Relaxed structures: Li(110) on BaO-ended BaZrO3(001) (cubic perovskite structure)

The metal film is strained to fit the substrate, and the learned potential PET-MAD placed it. DFT then relaxed the substrate's upper half and the film's two nearest planes, with the rest of the film rigid.

The substrate's slab alone (10 Ba, 30 O and 10 Zr atoms), relaxed in r2SCAN+rVV10:
50
Lattice="4.1933 4.1933 0 -12.5798 8.3866 0 0 0 27.343" pbc="T T F"
Zr -2.096 2.097 5.516
O 0 2.097 5.503
Zr 2.097 2.097 5.516
O -6.29 4.193 5.5
O -2.097 4.193 5.5
O 2.096 4.193 5.5
O -8.387 6.29 5.503
Zr -6.29 6.29 5.516
O -4.193 6.29 5.503
Zr -2.096 6.29 5.516
O 0 6.29 5.503
O -10.483 8.386 5.5
O -6.29 8.386 5.5
O -8.387 10.483 5.503
Zr -6.29 10.483 5.516
Ba 0 0 7.491
O -2.097 2.097 7.491
O 2.097 2.097 7.491
Ba -4.193 4.193 7.491
Ba 0 4.193 7.491
O -6.29 6.29 7.491
O -2.097 6.29 7.491
Ba -8.387 8.387 7.491
Ba -4.193 8.387 7.491
O -6.29 10.483 7.491
O -2.095 4.192 9.641
O 2.092 4.194 9.642
O -4.192 6.291 9.629
O -0.002 6.29 9.646
O -6.292 8.387 9.628
O -8.387 10.488 9.632
Zr -2.096 2.096 9.671
O 0 2.093 9.654
Zr 2.096 2.095 9.67
O -6.29 4.194 9.662
O -8.387 6.287 9.664
Zr -6.291 6.289 9.673
Zr -2.096 6.29 9.669
O -10.48 8.386 9.654
Zr -6.289 10.483 9.67
Ba -4.176 4.201 11.552
Ba 0.001 4.199 11.551
Ba -8.372 8.408 11.551
Ba -4.219 8.356 11.552
Ba -8.397 12.561 11.551
O -2.111 2.095 11.692
O -6.242 6.338 11.691
O -2.119 6.264 11.693
O -10.457 10.499 11.692
O -6.329 10.457 11.69

The strained film alone (40 Li atoms), relaxed in r2SCAN+rVV10:
40
Lattice="4.1933 4.1933 0 -12.5798 8.3866 0 0 0 27.343" pbc="T T F"
Li 0.358 1.178 14.528
Li 1.136 4.207 14.513
Li -3.931 7.555 14.5
Li -6.434 9.206 14.55
Li -2.11 2.869 14.612
Li -4.653 4.52 14.595
Li -1.448 5.835 14.559
Li -7.141 6.251 14.582
Li -9.675 7.919 14.617
Li -8.973 10.882 14.559
Li 2.898 4.555 16.849
Li -0.414 3.269 16.905
Li -2.885 4.987 16.942
Li 0.36 6.259 16.894
Li -5.399 6.669 16.931
Li -2.127 7.923 16.886
Li -7.876 8.367 16.911
Li -4.632 9.662 16.861
Li -10.473 9.965 16.925
Li -7.185 11.259 16.905
Li 0.462 0.855 19.345
Li -2.054 2.532 19.345
Li 1.3 3.79 19.345
Li -4.57 4.21 19.345
Li -1.216 5.468 19.345
Li -7.086 5.887 19.345
Li -3.732 7.145 19.345
Li -9.602 7.564 19.345
Li -6.248 8.822 19.345
Li -8.763 10.5 19.345
Li -0.377 3.161 21.801
Li 2.978 4.419 21.801
Li -2.893 4.839 21.801
Li 0.462 6.097 21.801
Li -5.409 6.516 21.801
Li -2.054 7.774 21.801
Li -7.925 8.193 21.801
Li -4.57 9.451 21.801
Li -10.441 9.871 21.801
Li -7.086 11.129 21.801

The substrate's slab alone (10 Ba, 30 O and 10 Zr atoms), relaxed in r2SCAN+rVV10:
50
Lattice="4.1933 4.1933 0 -12.5798 8.3866 0 0 0 27.343" pbc="T T F"
Zr -2.096 2.097 5.516
O 0 2.097 5.503
Zr 2.097 2.097 5.516
O -6.29 4.193 5.5
O -2.097 4.193 5.5
O 2.096 4.193 5.5
O -8.387 6.29 5.503
Zr -6.29 6.29 5.516
O -4.193 6.29 5.503
Zr -2.096 6.29 5.516
O 0 6.29 5.503
O -10.483 8.386 5.5
O -6.29 8.386 5.5
O -8.387 10.483 5.503
Zr -6.29 10.483 5.516
Ba 0 0 7.491
O -2.097 2.097 7.491
O 2.097 2.097 7.491
Ba -4.193 4.193 7.491
Ba 0 4.193 7.491
O -6.29 6.29 7.491
O -2.097 6.29 7.491
Ba -8.387 8.387 7.491
Ba -4.193 8.387 7.491
O -6.29 10.483 7.491
O 0 2.095 9.643
O -6.29 4.193 9.643
O -2.096 4.193 9.643
O 2.097 4.193 9.643
O -8.386 6.288 9.643
O -4.193 6.289 9.643
O 0 6.288 9.643
O -10.483 8.386 9.643
O -6.29 8.386 9.643
O -8.386 10.482 9.643
Zr -2.098 2.1 9.67
Zr 2.095 2.1 9.67
Zr -6.291 6.294 9.67
Zr -2.098 6.294 9.67
Zr -6.291 10.487 9.67
Ba -0.006 0.019 11.556
Ba -4.2 4.212 11.556
Ba -0.007 4.212 11.556
Ba -8.393 8.405 11.556
Ba -4.2 8.405 11.556
O -2.091 2.08 11.696
O -6.284 6.273 11.696
O -2.091 6.274 11.696
O -10.477 10.467 11.696
O -6.284 10.467 11.696

The strained film alone (40 Li atoms), relaxed in r2SCAN+rVV10:
40
Lattice="4.1933 4.1933 0 -12.5798 8.3866 0 0 0 27.343" pbc="T T F"
Li -0.679 1.243 14.001
Li -3.195 2.921 14.001
Li 0.16 4.178 14.001
Li -5.711 4.598 14.001
Li -2.356 5.856 14.001
Li -8.227 6.275 14.001
Li -4.872 7.533 14.001
Li -10.743 7.952 14.001
Li -7.388 9.21 14.001
Li -9.904 10.888 14.001
Li 1.002 1.867 16.355
Li -1.514 3.544 16.355
Li 1.84 4.802 16.355
Li -4.03 5.222 16.355
Li -0.676 6.48 16.355
Li -6.546 6.899 16.355
Li -3.192 8.157 16.355
Li -9.062 8.576 16.355
Li -5.707 9.834 16.355
Li -8.223 11.512 16.355
Li -0.676 1.242 18.786
Li -3.192 2.919 18.786
Li 0.163 4.177 18.786
Li -5.708 4.596 18.786
Li -2.353 5.854 18.786
Li -8.224 6.274 18.786
Li -4.869 7.532 18.786
Li -10.74 7.951 18.786
Li -7.385 9.209 18.786
Li -9.901 10.886 18.786
Li 1.001 1.871 21.243
Li -1.515 3.548 21.243
Li 1.84 4.806 21.243
Li -4.031 5.225 21.243
Li -0.676 6.483 21.243
Li -6.547 6.903 21.243
Li -3.192 8.161 21.243
Li -9.063 8.58 21.243
Li -5.708 9.838 21.243
Li -8.224 11.515 21.243
